Relaxed structures: amorphous Sb22Ge15Te50Se13

A learned potential made each cell by melting and quenching, and DFT then relaxed it at 0 K.

A cell of the glass, with its volume free (15 Ge, 22 Sb, 13 Se and 50 Te atoms), relaxed in r2SCAN+rVV10:
100
Lattice="15.041 0 0 0 15.041 0 0 0 15.041" pbc="T T T"
Te 2.181 0.139 0.149
Sb 7.895 14.906 0.068
Sb 4.299 6.935 0.32
Te 11.345 9.643 0.286
Te 5.697 12.744 0.291
Te 14.68 7.072 0.734
Te 10.063 5.769 0.844
Ge 0.055 1.555 0.895
Te 9.642 12.845 1.056
Sb 4.459 2.832 1.151
Te 7.266 9.133 1.152
Ge 9.671 8.203 1.646
Te 6.065 5.186 1.771
Ge 7.476 11.648 1.84
Sb 13.63 4.773 1.917
Te 13.586 14.677 2.077
Te 2.322 11.568 2.176
Se 0.796 3.283 2.338
Te 6.548 1.202 2.467
Ge 4.815 14.006 2.634
Te 2.603 7.244 3.194
Te 13.276 10.88 3.457
Se 9.612 0.409 3.916
Se 10.395 8.308 3.937
Sb 3.691 9.805 3.914
Ge 12 0.568 4.004
Te 9.081 4.326 4.143
Te 6.469 12.393 4.135
Ge 1.714 0.741 4.285
Se 13.631 5.717 4.335
Sb 0.535 12.365 4.266
Se 12.85 2.707 4.402
Sb 4.869 5.753 4.601
Te 3.676 2.582 4.718
Sb 14.843 8.127 4.774
Ge 8.864 6.816 4.993
Te 6.537 7.977 5.177
Se 9.714 11.542 5.181
Te 3.102 13.836 5.687
Ge 9.878 13.847 5.693
Te 1.7 10.332 5.947
Te 6.853 3.844 6.046
Se 12.255 14.32 5.995
Sb 11.535 4.324 6.1
Sb 12.25 11.282 6.051
Se 0.215 1.064 6.344
Sb 0.73 3.851 6.293
Te 12.754 8.512 6.714
Te 1.471 6.805 6.835
Sb 5.809 14.759 6.78
Ge 3.197 3.111 7.265
Te 9.744 6.682 7.51
Se 10.222 2.685 7.734
Te 4.659 5.2 7.695
Te 14.876 12.277 7.938
Te 8.694 14.495 7.921
Ge 8.586 4.366 7.99
Te 5.17 12.31 8.073
Sb 1.645 14.604 8.067
Te 13.748 4.119 8.284
Te 8.434 9.82 8.391
Te 4.35 1.231 8.793
Sb 14.624 6.873 8.943
Te 4.35 8.672 9.07
Te 13.182 13.979 9.399
Sb 7.571 12.201 9.639
Te 1.224 9.812 9.942
Te 7.269 4.449 10.207
Sb 11.312 8.834 10.263
Sb 6.909 8.348 10.373
Te 1.286 5.592 10.756
Te 8.176 1.643 10.95
Te 12.316 1.816 11.043
Sb 3.656 11.907 11.226
Te 1.864 2.307 11.337
Sb 2.878 7.916 11.388
Te 10.569 11.262 11.438
Se 1.413 13.371 11.444
Ge 12.909 12.394 11.501
Te 11.259 4.733 11.586
Ge 14.572 10.507 11.839
Se 13.371 8.437 11.94
Te 9.737 7.27 12.004
Te 6.601 10.541 12.114
Sb 4.355 4.339 12.249
Te 9.076 14.223 12.234
Te 5.005 14.272 12.157
Ge 14.587 1.047 12.396
Ge 2.596 0.097 12.502
Sb 8.9 3.621 12.83
Ge 11.256 0.345 12.986
Te 5.989 6.628 13.052
Se 12.856 13.66 13.582
Te 3.222 10.379 13.666
Te 5.803 2.342 13.762
Se 13.99 2.65 14.173
Te 0.527 10.72 14.24
Sb 12.143 7.132 14.271
Te 2.56 4.887 14.373
Te 10.354 1.857 14.933

A cell of the glass, with its volume free (15 Ge, 22 Sb, 13 Se and 50 Te atoms), relaxed in r2SCAN+rVV10:
100
Lattice="14.9346 0 0 0 14.9346 0 0 0 14.9346" pbc="T T T"
Te 3.165 2.001 0.047
Sb 2.27 7.888 0.016
Te 7.291 8.929 0.001
Te 2.382 12.703 0.067
Te 4.325 5.905 0.351
Te 11.605 0.027 0.521
Ge 12.89 8.625 0.565
Te 7.624 2.325 0.777
Te 7.868 5.168 0.785
Sb 13.113 12.629 1.099
Ge 5.469 7.882 1.597
Te 14.704 2.889 1.722
Sb 8.474 14.132 1.679
Se 3.541 9.275 1.909
Sb 9.439 11.358 2.136
Te 5.798 13.134 2.099
Te 10.706 3.333 2.293
Ge 12.599 1.536 2.433
Te 0.172 7.044 2.544
Sb 4.493 0.967 2.848
Te 11.246 8.61 2.901
Te 0.282 9.768 3.186
Te 1.96 14.579 3.245
Se 11.704 12.213 3.335
Ge 7.717 5.628 3.404
Sb 12.505 6.226 3.694
Se 6.448 7.623 3.747
Te 3.31 3.555 3.864
Se 9.426 0.142 4.073
Sb 0.682 1.971 4.332
Te 6.939 3.398 4.517
Te 13.227 0.248 4.594
Ge 12.853 9.996 4.554
Te 7.872 11.303 4.675
Se 9.623 5.886 4.899
Sb 9.751 3.194 4.963
Te 4.277 10.692 5.175
Se 5.392 0.475 5.389
Te 3.191 6.761 5.614
Te 14.561 4.667 5.895
Sb 8.743 13.635 6.122
Sb 3.11 13.694 6.058
Te 13.415 7.371 6.159
Sb 1.936 9.437 6.3
Sb 4.083 2.614 6.454
Te 11.18 12.095 6.612
Te 0.56 12.304 6.602
Te 9.497 9.866 6.819
Ge 5.383 5.87 7.05
Se 6.811 7.929 7.057
Ge 2.002 4.97 7.243
Te 1.832 1.07 7.254
Ge 12.991 3.001 7.519
Sb 5.608 10.642 7.727
Te 8.487 3.443 8.345
Te 11.575 5.182 8.328
Te 10.781 0.57 8.551
Te 4.696 13.398 8.623
Te 6.592 1.438 8.837
Te 1.034 6.833 8.86
Te 3.272 9.579 8.853
Te 10.754 8.408 9.129
Te 14.112 10.07 9.061
Ge 1.024 12.021 9.232
Sb 7.937 7.021 9.375
Te 8.491 12.459 9.573
Sb 11.426 12.876 9.681
Te 14.398 14.203 9.658
Te 14.507 2.833 9.822
Te 4.831 6.24 9.779
Ge 8.556 0.06 9.861
Ge 10.279 3.903 10.244
Sb 3.709 3.73 10.618
Ge 3.201 12.574 10.746
Te 7.119 9.342 10.832
Sb 14.638 5.524 10.932
Se 2.977 0.074 11.401
Sb 12.178 2.342 11.556
Te 10.786 9.801 11.585
Ge 13.469 9.793 11.578
Te 9.09 5.453 12.014
Ge 14.012 13.717 12.171
Te 5.95 3.688 12.28
Se 11.661 13.857 12.257
Te 8.699 0.777 12.434
Te 5.933 12.555 12.4
Sb 11.739 6.53 12.499
Te 1.898 4.73 12.565
Sb 5.857 7.628 12.734
Te 3.565 9.296 12.73
Se 14.353 7.96 12.842
Te 0.057 11.401 12.947
Se 12.67 4.139 13.334
Te 8.523 13.082 13.395
Ge 2.19 14.911 13.621
Se 14.773 0.433 13.722
Sb 5.701 1.34 13.791
Te 11.379 10.92 14.626
Sb 4.9 11.321 14.747
Se 11.063 7.073 14.889

A cell of the glass, with its volume free (15 Ge, 22 Sb, 13 Se and 50 Te atoms), relaxed in r2SCAN+rVV10:
100
Lattice="14.9237 0 0 0 14.9237 0 0 0 14.9237" pbc="T T T"
Ge 7.153 4.431 0.157
Sb 7.897 8.35 0.338
Ge 10.787 5.917 0.616
Ge 1.057 11.743 0.6
Sb 5.043 0.847 0.832
Te 2.878 8.265 1.114
Sb 11.728 9.48 1.056
Te 10.575 14.356 1.09
Se 11.728 3.814 1.193
Se 6.151 6.154 1.444
Te 14.775 13.952 1.487
Sb 0.004 5.473 1.636
Ge 8.299 12.011 1.603
Se 7.875 2.76 1.781
Se 4.008 3.108 1.814
Se 6.58 10.039 2.028
Te 0.323 2.678 2.122
Te 10.2 7.6 2.595
Ge 10.519 2.234 2.734
Te 0.742 10.261 2.763
Sb 2.578 6.04 2.891
Te 4.282 14.23 3.071
Ge 6.673 13.104 3.463
Te 10.006 11.265 3.602
Te 13.281 1.566 3.903
Sb 7.173 4.214 3.891
Te 2.742 2.65 3.988
Se 13.244 5.617 4.017
Sb 13.892 12.391 4.133
Te 3.436 10.985 4.308
Sb 7.501 9.301 4.398
Te 8.046 0.169 4.577
Te 5.402 7.266 4.753
Te 1.229 7.388 4.993
Te 9.725 3.716 5.137
Te 0.851 14.075 5.446
Sb 12.092 7.808 5.482
Ge 3.422 8.698 5.614
Se 12.061 14.238 5.58
Te 5.266 2.601 5.656
Te 5.996 11.451 5.675
Sb 9.728 13.229 5.821
Sb 13.133 3.816 5.852
Te 9.628 6.455 6.097
Te 14.191 10.33 6.4
Te 0.872 3.832 6.898
Te 10.08 9.516 7.046
Sb 1.929 12.079 7.16
Te 2.823 1.216 7.527
Sb 7.909 2.697 7.828
Ge 4.395 4.116 7.914
Te 13.068 6.61 7.855
Te 6.496 5.937 7.986
Te 3.753 9.186 8.208
Te 4.125 13.739 8.183
Sb 12.775 11.813 8.318
Te 13.086 1.209 8.37
Te 2.432 6.721 8.422
Te 9.086 0.142 8.507
Ge 14.907 8.263 9.025
Sb 14.26 3.601 9.344
Sb 10.448 8.11 9.429
Te 9.832 4.013 9.482
Te 0.284 12.894 9.54
Te 5.647 2.241 9.657
Te 8.731 11.868 9.878
Sb 10.987 1.452 10.276
Te 12.555 9.848 10.383
Te 6.281 6.217 10.724
Te 8.158 9.269 10.678
Te 1.568 2.695 10.77
Sb 6.474 13.393 10.847
Se 5.152 11.15 11.021
Ge 2.416 5.993 11.123
Sb 1.219 10.536 11.112
Te 14.646 6.675 11.223
Sb 7.321 3.667 11.506
Te 11.008 13.198 11.706
Te 3.38 14.586 11.675
Se 2.921 8.257 12.244
Ge 3.243 12.009 12.168
Te 12.574 3.794 12.282
Te 13.28 14.561 12.816
Se 9.56 1.811 13.235
Sb 0.239 2.978 13.233
Se 6.071 8.934 13.533
Te 14.535 10.726 13.5
Se 5.587 3.413 13.628
Te 8.995 5.638 13.619
Ge 9.495 14.401 13.589
Ge 0.852 7.728 13.687
Te 7.094 13.409 13.688
Te 12.453 7.342 14.148
Te 2.64 0.52 14.2
Ge 11.91 1.885 14.166
Se 1.513 5.109 14.212
Sb 4.542 6.923 14.156
Te 9.691 10.49 14.33
Te 3.551 11.641 14.748
Ge 12.718 12.96 14.908

A cell of the glass, with its volume free (15 Ge, 22 Sb, 13 Se and 50 Te atoms), relaxed in r2SCAN+rVV10:
100
Lattice="14.8762 0 0 0 14.8762 0 0 0 14.8762" pbc="T T T"
Te 0.036 10.47 0.14
Ge 5.916 12.738 0.284
Sb 11.878 9.125 0.62
Sb 3.752 0.923 0.736
Sb 4.723 5.251 0.662
Sb 14.185 0.744 1.045
Te 8.814 3.854 1.031
Te 8.024 11.43 1.017
Te 0.972 3.273 1.123
Te 11.555 13.563 1.114
Sb 2.398 11.735 1.243
Te 6.199 3.137 1.93
Sb 1.289 8.2 2.02
Te 12.963 6.813 2.14
Sb 8.853 6.464 2.25
Se 3.503 9.479 2.24
Te 6.168 7.23 2.281
Te 4.845 13.713 2.446
Te 10.694 10.067 3.007
Ge 12.799 11.971 3.09
Te 12.379 2.211 3.16
Te 0.481 14.251 3.211
Ge 10.899 14.862 3.217
Se 2.469 6.014 3.267
Se 8.601 0.331 3.532
Sb 0.222 4.844 3.648
Te 3.288 1.808 3.905
Te 0.004 9.535 4.42
Te 5.988 10.928 4.56
Sb 8.738 2.733 4.704
Se 11.179 5.188 4.692
Sb 12.223 7.584 4.839
Sb 5.139 4.268 4.889
Se 11.708 13.426 4.96
Sb 8.573 11.943 5.094
Sb 13.866 0.757 5.165
Te 1.264 2.769 5.471
Te 2.14 10.975 5.531
Te 7.583 5.819 5.562
Te 6.359 1.964 6.03
Te 14.633 6.599 6.144
Te 3.279 8.491 6.347
Se 10.453 2.075 6.635
Sb 6.059 8.973 6.568
Te 9.547 9.77 6.636
Te 3.738 13.841 6.625
Ge 11.422 4.249 6.846
Ge 12.338 11.215 7.16
Se 13.799 4.352 7.342
Te 8.037 13.714 7.333
Te 4.221 5.45 7.441
Te 14.615 13.193 7.352
Ge 5.68 12.85 8.039
Sb 7.577 4.739 8.184
Se 13.439 9.357 8.407
Te 10.285 5.601 8.734
Se 5.816 10.566 8.676
Ge 8.723 11.16 8.948
Sb 1.263 11.364 8.875
Se 12.705 1.879 9.029
Te 3.204 3.42 9.093
Ge 2.755 13.637 9.114
Te 11.204 12.658 9.278
Te 6.885 7.123 9.619
Te 1.482 7.376 9.85
Sb 13.782 14.452 10.03
Te 8.897 1.242 10.242
Sb 13.818 6.295 10.242
Se 4.927 13.612 10.173
Te 1.603 0.724 10.4
Te 9.733 8.88 10.408
Sb 12.424 10.354 10.699
Ge 11.329 2.111 10.927
Sb 5.04 2.124 11.123
Ge 2.541 5.265 11.34
Ge 4.931 6.463 11.291
Te 0.098 11.9 11.423
Se 7.653 12.265 11.522
Se 4.455 8.788 11.636
Te 7.538 3.392 11.75
Te 0.012 4.008 11.684
Te 11.026 4.532 11.98
Sb 9.784 13.863 12.132
Ge 8.875 10.393 12.39
Te 13.29 7.901 12.573
Ge 0.972 8.957 12.639
Te 12.471 0.54 12.655
Te 3.524 3.169 13.19
Te 6.52 5.846 13.363
Te 11.132 11.415 13.362
Te 6.157 0.091 13.691
Te 4.04 11.459 13.751
Te 2.095 6.777 13.992
Ge 4.85 8.79 14.089
Ge 7.488 9.433 14.226
Sb 14.453 5.206 14.32
Te 1.598 14.358 14.38
Te 8.801 0.371 14.48
Te 11.668 3.838 14.575
Te 9.495 7.636 14.572

A cell of the glass, with its volume free (15 Ge, 22 Sb, 13 Se and 50 Te atoms), relaxed in r2SCAN+rVV10:
100
Lattice="15.0246 0 0 0 15.0246 0 0 0 15.0246" pbc="T T T"
Te 10.444 9.15 0.34
Se 6.038 9.692 0.295
Sb 11.922 1.501 0.485
Te 12.007 5.313 0.457
Se 0.689 5.104 0.562
Ge 5.921 12.416 0.615
Sb 0.849 12.892 0.695
Se 2.133 10.555 0.774
Te 4.138 3.543 1.146
Te 6.149 0.239 1.219
Te 8.011 5.948 1.416
Te 11.666 13.837 1.459
Se 8.237 12.196 1.646
Te 13.404 8.958 1.99
Te 2.606 14.739 2.007
Sb 10.556 7.049 2.169
Sb 1.502 3.221 2.301
Ge 5.795 9.596 2.651
Te 12.736 2.774 2.907
Te 4.07 7.719 3.22
Te 0.585 7.843 3.188
Te 4.984 12.017 3.182
Te 8.359 1.857 3.371
Sb 2.008 10.319 3.493
Te 14.974 12.312 3.517
Sb 9.384 14.265 3.723
Se 7.661 8.818 3.925
Te 10.872 11.2 3.937
Sb 13.379 0.211 4.051
Te 1.835 5.028 4.57
Te 4.469 1.452 4.785
Ge 8.575 10.678 5.118
Sb 10.32 2.882 5.275
Te 6.003 5.145 5.319
Te 9.546 5.982 5.256
Te 0.405 1.523 5.425
Sb 2.402 14.531 5.613
Te 7.121 12.901 5.689
Ge 3.808 3.778 5.768
Ge 4.611 7.406 5.813
Te 11.164 0.085 5.95
Te 13.27 8.208 5.942
Ge 11.756 10.313 6.242
Te 13.102 4.176 6.432
Te 2.302 11.266 6.656
Ge 11.666 6.338 6.764
Se 5.638 9.242 6.884
Se 2.683 7.034 7.041
Te 9.476 9.641 7.333
Te 13.1 12.234 7.344
Se 9.022 2.784 7.642
Sb 8.294 5.285 7.776
Te 8.326 13.638 8.097
Sb 4.877 1.233 8.294
Ge 3.597 9.358 8.344
Sb 0.109 10.546 8.266
Se 2.581 14.953 8.253
Te 3.662 3.837 8.398
Sb 0.779 2.377 8.78
Te 13.317 0.835 8.917
Sb 11.998 3.437 9.172
Te 10.709 6.4 9.181
Te 14.438 5.034 9.534
Te 4.549 11.928 9.598
Sb 7.355 11.395 9.655
Se 6.783 4.153 10.193
Te 0.479 12.408 10.38
Te 13.531 8.715 10.541
Te 11.385 12.873 10.971
Te 5.044 0.707 11.066
Te 9.52 1.042 11.213
Te 5.973 8.211 11.223
Ge 13.418 11.183 11.405
Ge 7.197 2.142 11.47
Te 1.247 1.952 11.588
Te 9.62 9.462 11.832
Sb 13.747 0.768 11.98
Te 2.898 5.249 11.991
Se 2.294 9.478 12.024
Te 7.336 12.91 12.036
Te 12.136 3.196 12.275
Sb 14.503 4.843 12.422
Sb 4.393 11.129 12.384
Sb 6.571 5.429 12.47
Ge 3.777 7.683 12.486
Te 9.395 5.799 12.582
Ge 9.677 11.893 12.713
Te 12.82 7.235 13.005
Te 2.731 13.363 13.153
Se 6.709 2.947 13.681
Te 13.472 11.247 13.993
Sb 8.185 8.13 14.08
Te 8.281 0.381 14.285
Ge 2.867 5.247 14.65
Sb 3.831 0.713 14.659
Sb 15.014 8.964 14.665
Ge 9.468 4.212 14.844
Te 14.598 1.028 14.88
Se 4.088 7.281 14.866
Ge 9.559 13.165 14.948

A cell of the glass, with its volume free (15 Ge, 22 Sb, 13 Se and 50 Te atoms), relaxed in r2SCAN+rVV10:
100
Lattice="14.933 0 0 0 14.933 0 0 0 14.933" pbc="T T T"
Te 13.616 9.394 0.183
Te 13.094 14.031 0.581
Te 2.101 7.93 1.034
Te 6.193 9.722 0.964
Sb 1.131 12.098 1.102
Ge 5.019 12.152 1.285
Te 2.489 14.6 1.29
Te 9.986 12.208 1.606
Te 8.526 3.816 1.748
Sb 0.035 1.165 1.792
Te 5.147 5.758 2.118
Te 10.12 8.231 2.127
Sb 11.082 5.001 2.152
Sb 8.227 14.365 2.166
Te 1.712 3.616 2.563
Te 5.367 1.786 2.765
Te 13.962 6.665 2.939
Sb 4.337 8.323 3.026
Te 12.399 2.606 3.174
Sb 8.218 10.228 3.31
Te 2.35 11.081 3.461
Te 13.663 11.631 3.526
Sb 7.55 6.03 3.604
Ge 14.37 4.234 3.761
Ge 11.25 12.396 3.934
Te 6.67 12.943 4.13
Sb 7.681 2.303 4.311
Ge 4.062 3.649 4.309
Sb 11.848 8.259 4.36
Se 10.64 14.644 4.505
Sb 2.782 13.785 4.674
Te 14.898 14.7 4.869
Te 6.548 8.561 5.148
Te 2.561 7.176 5.242
Te 10.398 6.068 5.465
Se 6.798 4.399 5.582
Te 10.05 10.725 5.612
Te 3.427 1.574 6.247
Se 14.756 3.987 6.167
Ge 12.299 0.517 6.27
Ge 0.861 1.746 6.447
Sb 8.29 13.4 6.503
Sb 1.924 9.962 6.635
Te 13.858 10.753 6.672
Te 6.689 0.839 6.893
Te 10.807 2.73 7.014
Ge 4.682 7.115 7.012
Se 2.74 12.591 7.026
Te 12.067 6.464 7.642
Te 2.855 5.09 7.706
Te 6.132 11.91 7.694
Sb 14.699 13.361 7.779
Te 8.142 7.913 7.913
Ge 13.022 3.955 8.135
Te 0.271 7.631 8.216
Te 11.912 13.759 8.296
Se 0.213 1.263 8.687
Te 3.937 9.224 8.694
Ge 7.661 10.265 8.943
Te 13.641 9.648 9.337
Ge 10.061 2.441 9.519
Te 3.869 3.164 9.582
Se 8.192 3.865 9.563
Se 9.708 11.232 9.652
Sb 2.684 0.091 9.771
Sb 6.878 1.551 9.847
Sb 2.337 7.103 10.101
Te 9.784 7.302 10.134
Se 9.194 0.324 10.162
Te 1.121 12.552 10.306
Te 5.757 6.105 10.359
Se 11.814 3.296 10.928
Te 0.241 4.948 11.065
Te 5.208 13.848 11.184
Te 6.455 10.031 11.358
Ge 7.596 7.55 11.609
Se 13.189 0.105 11.659
Ge 2.361 3.641 11.68
Te 12.725 7.469 11.658
Se 12.179 11.616 11.827
Sb 8.779 11.679 12.046
Te 1.369 9.086 12.12
Te 1.891 1.119 12.34
Ge 5.636 4.905 12.688
Sb 14.28 12.928 12.696
Te 6.707 2.486 12.907
Sb 10.063 3.775 12.871
Ge 12.037 9.571 13.086
Sb 4.736 0.432 13.503
Se 3.379 4.888 13.481
Sb 14.817 7.166 13.657
Te 9.523 9.494 13.718
Ge 12.763 1.032 13.822
Sb 3.74 8.835 13.889
Te 7.177 6.558 14.005
Te 3.321 11.677 14.077
Se 10.473 1.563 14.185
Te 11.688 5.57 14.369
Te 14.536 2.853 14.475
Te 6.918 13.527 14.672
